Relaxed surfaces of AgInZnTe3 (C2221)

Miller indices refer to the conventional cell with roughly a = 6.3 Å, b = 18.9 Å, c = 6.3 Å. A slab's termination, or an adsorbate's site, needn't be the most stable one. Unless it was free, the lattice is the bulk crystal's, which may come from another functional.

A (130) slab (6 Ag, 6 In, 18 Te and 6 Zn atoms), relaxed in r2SCAN:
36
Lattice="6.3437 0 0 0 13.5075 0 0 0 25.8699" pbc="T T F"
Te 0.001 12.403 6.761
Te 0.051 3.624 7.119
Te 6.241 7.869 7.39
Ag 1.114 1.162 7.792
In 1.136 10.292 7.984
Zn 1.23 5.711 8.077
Ag 5.198 12.384 9.263
In 4.869 3.407 9.424
Te 3.322 1.051 9.451
Te 3.294 5.78 9.629
Zn 4.752 7.996 9.585
Te 3.269 10.219 9.764
Te 0.048 8.075 11.73
In 1.711 1.157 11.766
Te 0.048 3.433 11.811
Ag 1.568 5.756 11.814
Te 0.089 12.342 11.785
Zn 1.681 10.201 11.938
Zn 4.853 12.452 13.932
Te 3.22 1.07 14.14
Ag 4.74 3.389 14.056
Te 3.22 5.713 14.059
In 4.883 7.988 14.104
Te 3.261 10.311 14.085
Te 0.097 12.433 16.106
Te 0.122 3.365 16.241
Zn 1.58 1.149 16.285
In 1.697 5.739 16.446
Te 0.15 8.094 16.419
Ag 2.027 10.269 16.607
Zn 4.402 3.434 17.793
In 4.308 12.36 17.886
Ag 4.286 7.983 18.078
Te 3.069 1.276 18.48
Te 3.222 5.521 18.751
Te 3.173 10.249 19.109

A (130) slab (6 Ag, 6 In, 18 Te and 6 Zn atoms), relaxed in r2SCAN:
36
Lattice="6.3437 0 0 0 13.5075 0 0 0 25.8312" pbc="T T F"
Te 3.417 5.894 6.887
Te 3.1 1.25 7.156
Te 2.959 10.083 7.175
In 4.408 3.573 7.928
Zn 4.388 8.099 7.925
Ag 4.273 12.357 7.878
Ag 1.847 5.815 9.163
In 1.622 1.082 9.547
Te 0.119 8.026 9.507
Zn 1.738 10.215 9.456
Te 0.031 12.305 9.643
Te 0.212 3.547 9.657
Te 3.224 5.706 11.656
Te 3.242 10.31 11.707
In 4.857 7.999 11.826
Zn 4.826 12.458 11.822
Te 3.246 1.124 11.862
Ag 4.817 3.428 11.859
Zn 1.654 1.208 14.009
In 1.686 5.667 14.005
Ag 1.646 10.238 13.972
Te 0.074 12.541 13.969
Te 0.07 3.355 14.125
Te 0.052 7.959 14.175
Te 3.203 1.361 16.188
Te 3.384 10.118 16.174
Te 3.291 5.639 16.324
In 4.794 12.584 16.284
Zn 4.91 3.451 16.375
Ag 5.019 7.85 16.668
Zn 1.216 5.566 17.906
In 1.236 10.093 17.903
Ag 1.101 1.308 17.953
Te 6.131 3.582 18.656
Te 6.272 12.415 18.676
Te 0.245 7.771 18.944

A (101) slab (10 Ag, 10 In, 30 Te and 10 Zn atoms), relaxed in r2SCAN:
60
Lattice="8.9969 0 0 0 19.0652 0 0 0 23.4825" pbc="T T F"
Te 5.581 19.055 6.663
Te 1.081 6.079 6.759
Te 1.095 0.129 7.17
Te 5.607 6.217 7.221
Te 5.568 12.925 7.161
Te 1.078 12.847 7.252
Zn 3.217 5.13 7.827
Zn 7.97 5.086 7.845
Ag 3.437 17.878 7.816
In 7.721 17.897 7.813
Ag 7.768 11.551 7.922
In 3.371 11.541 7.978
Ag 5.595 1.255 9.103
Ag 1.047 7.401 9.163
In 1.133 1.622 9.536
Te 3.47 3.171 9.521
In 5.607 7.805 9.537
Te 7.949 9.34 9.481
Zn 1.09 14.224 9.482
Zn 5.577 14.223 9.453
Te 3.336 15.711 9.482
Te 7.818 15.707 9.512
Te 7.754 3.143 9.566
Te 3.199 9.29 9.564
Te 5.591 19.048 11.633
Zn 3.329 4.621 11.741
Zn 7.828 4.653 11.741
Te 1.095 6.112 11.657
In 7.828 11.043 11.741
Ag 3.329 11.092 11.741
Te 5.578 12.772 11.724
In 3.329 17.37 11.741
Ag 7.828 17.382 11.741
Te 5.563 6.112 11.825
Te 1.08 12.772 11.758
Te 1.067 19.048 11.85
In 5.525 1.622 13.947
Te 7.901 3.143 13.917
In 1.052 7.805 13.945
Te 3.459 9.29 13.919
Te 3.188 3.171 13.961
Te 7.706 9.34 14.001
Zn 1.081 14.223 14.029
Zn 5.568 14.224 14.001
Te 3.322 15.711 14
Te 7.837 15.707 13.971
Ag 5.611 7.401 14.319
Ag 1.063 1.255 14.38
In 3.287 11.541 15.504
Zn 7.685 5.086 15.637
Ag 7.887 11.551 15.561
Zn 3.441 5.13 15.656
Ag 3.221 17.878 15.667
In 7.934 17.897 15.669
Te 5.58 12.847 16.231
Te 5.563 0.129 16.312
Te 1.051 6.217 16.261
Te 1.09 12.925 16.322
Te 5.577 6.079 16.724
Te 1.077 19.055 16.819

A (010) slab (4 Ag, 4 In, 12 Te and 4 Zn atoms), relaxed in r2SCAN:
24
Lattice="6.3437 0 0 0 6.3799 0 0 0 33.419" pbc="T T F"
Te 3.389 1.675 8.561
Te 6.126 4.705 8.561
Zn 1.586 0 8.658
Ag 1.586 3.19 10.089
In 4.758 0 10.391
Te 0.051 1.679 11.936
Te 3.121 4.701 11.936
In 1.586 0 13.585
Ag 4.758 3.19 13.607
Te 3.179 1.608 15.257
Te 6.337 4.772 15.257
Zn 4.758 0 16.698
Zn 1.586 3.19 16.721
Te 0.007 1.582 18.162
Te 3.165 4.798 18.162
Ag 1.586 0 19.812
In 4.758 3.19 19.834
Te 3.223 1.511 21.483
Te 6.293 4.869 21.483
In 1.586 3.19 23.028
Ag 4.758 0 23.33
Zn 4.758 3.19 24.761
Te 0.217 1.515 24.858
Te 2.954 4.865 24.858

A (021) slab (4 Ag, 4 In, 12 Te and 4 Zn atoms), relaxed in r2SCAN with the first 10 atoms held:
24
Lattice="6.3799 0 0 3.1899 11.4504 0 0 0 24.5305" pbc="T T F"
Te 4.724 6.179 10.221
In 6.38 3.948 10.642
Te 4.771 1.668 11.017
Zn 3.19 11.045 11.554
Te 7.989 8.944 12.049
Ag 3.19 6.712 12.481
Te 1.656 4.422 12.862
Ag 3.19 2.131 13.243
Te 4.799 11.35 13.674
Zn 6.38 9.249 14.169
Te 7.496 7.881 7.193
Ag 3.02 9.454 8.002
Te 1.457 3.453 8.293
Ag 2.627 5.974 8.454
Zn 2.747 1.607 9.418
Te 4.81 10.675 9.489
In 6.486 8.34 9.722
Te 4.885 7.132 14.628
In 6.447 4.786 15.191
In 5.833 0.383 15.332
Te 4.532 2.743 15.74
Zn 2.755 7.353 16.081
Te 7.792 9.599 16.394
Te 1.834 5.287 17.222
